Relaxed structures from a DFT study of gaseous RuCp(dmpd); name: (cyclopentadienyl)(2,4-dimethylpentadienyl)ruthenium

They can include metastable forms and fragments. An ion may have rearranged or come apart. Learned potentials proposed many of the starting structures.

The neutral form of RuCp(dmpd) (12 C, 16 H and 1 Ru atoms, singlet), relaxed in ωB97X-D3(BJ):
29
pbc="F F F"
Ru -0.263 -0.259 -0.324
C -2.245 0.155 -1.133
C -1.563 -0.791 -1.971
C -0.408 -0.126 -2.501
C -0.387 1.211 -2.006
C -1.522 1.385 -1.16
H -3.164 -0.033 -0.579
H -1.887 -1.805 -2.198
H 0.327 -0.569 -3.173
H 0.37 1.963 -2.228
H -1.788 2.296 -0.623
C 1.382 -1.624 -0.194
C 1.771 -0.345 0.322
C 2.895 0.437 -0.321
C 1.002 0.301 1.343
C -0.287 -0.117 1.806
C -1.124 0.882 2.574
C -0.839 -1.379 1.407
H 1.19 -2.468 0.468
H 1.891 -1.916 -1.12
H 3.861 0.165 0.138
H 2.961 0.198 -1.393
H 2.756 1.523 -0.215
H 1.299 1.324 1.598
H -0.824 1.92 2.364
H -2.187 0.768 2.315
H -1.027 0.707 3.659
H -1.908 -1.496 1.616
H -0.278 -2.306 1.529

The cation of RuCp(dmpd) (12 C, 16 H and 1 Ru atoms, charge +1, doublet), relaxed in ωB97X-D3(BJ):
29
pbc="F F F"
Ru 0.244 0.45 -0.362
C -0.343 -0.993 -1.976
C 1.056 -0.733 -2.06
C 1.239 0.664 -2.3
C -0.058 1.27 -2.366
C -1.031 0.24 -2.168
H -0.805 -1.964 -1.798
H 1.851 -1.472 -1.953
H 2.195 1.171 -2.434
H -0.269 2.321 -2.563
H -2.113 0.376 -2.159
C -0.799 1.849 0.936
C -1.253 0.551 1.263
C -2.717 0.21 1.118
C -0.357 -0.541 1.505
C 1.072 -0.6 1.401
C 1.697 -1.975 1.381
C 1.859 0.533 1.093
H -1.543 2.545 0.539
H 0.025 2.329 1.464
H -2.876 -0.818 0.765
H -3.22 0.91 0.437
H -3.197 0.31 2.105
H -0.844 -1.517 1.583
H 1.01 -2.742 0.998
H 1.973 -2.246 2.412
H 2.618 -1.981 0.782
H 1.691 1.504 1.558
H 2.896 0.348 0.801

The anion of RuCp(dmpd) (12 C, 16 H and 1 Ru atoms, charge -1, doublet), relaxed in ωB97X-D3(BJ):
29
pbc="F F F"
Ru 0.334 -0.581 0.514
C 0.478 -2.63 -0.415
C 1.631 -2.469 0.409
C 1.195 -2.235 1.748
C -0.245 -2.297 1.761
C -0.688 -2.548 0.422
H 0.483 -2.823 -1.489
H 2.667 -2.479 0.066
H 1.84 -2.09 2.615
H -0.88 -2.214 2.645
H -1.721 -2.684 0.098
C 0.142 1.246 1.561
C -0.933 1.021 0.618
C -2.367 0.852 1.068
C -0.561 0.858 -0.775
C 0.412 1.68 -1.53
C 0.938 1.022 -2.789
C 0.823 2.921 -1.191
H 0.961 1.935 1.317
H -0.132 1.261 2.626
H -2.913 1.816 1.061
H -2.407 0.447 2.093
H -2.905 0.154 0.405
H -1.353 0.45 -1.425
H 1.478 0.098 -2.527
H 0.1 0.728 -3.444
H 1.606 1.69 -3.357
H 0.432 3.425 -0.304
H 1.585 3.446 -1.781
